Relaxed point defects in Ba4AlSi3 (Pmm2)

Each is one defect in a periodic cell, named by the atoms that it adds and removes. Nearby atoms may have rearranged, and its site needn't be the most stable one. Unless it was free, the lattice is the bulk crystal's, which may come from another functional.

One interstitial Cu atom (Al8Ba32CuSi24, net moment 3.5 μB), relaxed in r2SCAN with the lattice free:
65
Lattice="-8.4752 -10.223 0.0004 8.4752 -0.0007 -12.3499 16.9504 -20.4475 -24.6991" pbc="T T T"
Si 16.954 -28.12 -34.715
Si 21.198 -22.995 -34.698
Ba 16.961 -22.974 -31.089
Ba 21.196 -17.912 -31.089
Si 14.841 -25.555 -30.1
Si 19.078 -20.443 -30.06
Al 12.748 -25.584 -28.674
Al 16.973 -20.443 -28.591
Ba 10.603 -28.093 -27.498
Ba 14.844 -23.029 -27.5
Ba 14.844 -17.857 -27.5
Ba 10.603 -23.317 -27.348
Ba 8.568 -20.443 -24.761
Ba 12.637 -20.443 -24.761
Ba 8.464 -25.573 -24.668
Ba 12.742 -15.313 -24.668
Si 14.826 -17.891 -23.757
Si 14.855 -12.772 -23.757
Si 10.603 -23.021 -23.718
Si 10.603 -17.865 -23.718
Si 12.727 -12.767 -22.366
Si 8.483 -22.995 -22.348
Si 8.483 -17.891 -22.348
Si 12.723 -17.891 -22.348
Ba 6.365 -25.554 -21.4
Ba 6.369 -20.443 -21.411
Ba 10.603 -20.443 -21.395
Ba 10.603 -15.328 -21.39
Ba 8.485 -17.911 -18.739
Ba 8.484 -12.809 -18.745
Ba 12.722 -12.809 -18.745
Ba 12.722 -7.631 -18.745
Si 10.603 -10.219 -17.859
Si 6.365 -15.331 -17.751
Si 6.388 -20.442 -17.689
Si 10.603 -15.367 -17.716
Al 4.243 -20.443 -16.405
Al 8.488 -10.22 -16.405
Al 8.458 -15.36 -16.325
Al 4.272 -15.302 -16.325
Cu 2.128 -20.442 -15.373
Ba 6.362 -12.805 -15.15
Ba 6.362 -7.633 -15.15
Ba 2.128 -12.792 -15.149
Ba 2.128 -17.568 -14.998
Ba 4.25 -10.219 -12.355
Ba -0.011 -15.312 -12.318
Ba 4.267 -5.126 -12.319
Si 2.128 -12.77 -11.404
Si 2.128 -7.668 -11.404
Si 6.38 -7.667 -11.408
Si 6.35 -2.548 -11.408
Si 0.003 -12.766 -10.016
Si 4.252 -7.672 -10.016
Ba -2.11 -15.33 -9.051
Ba -2.113 -10.219 -9.061
Ba 2.128 -10.219 -9.054
Ba 2.128 -5.111 -9.041
Ba 0.008 -7.63 -6.395
Ba 4.245 -2.527 -6.39
Si 2.128 -5.071 -5.367
Si -2.133 -10.219 -5.339
Al -0.017 -5.078 -3.976
Al -4.242 -10.219 -3.892
Ba -8.469 -10.218 -0.005
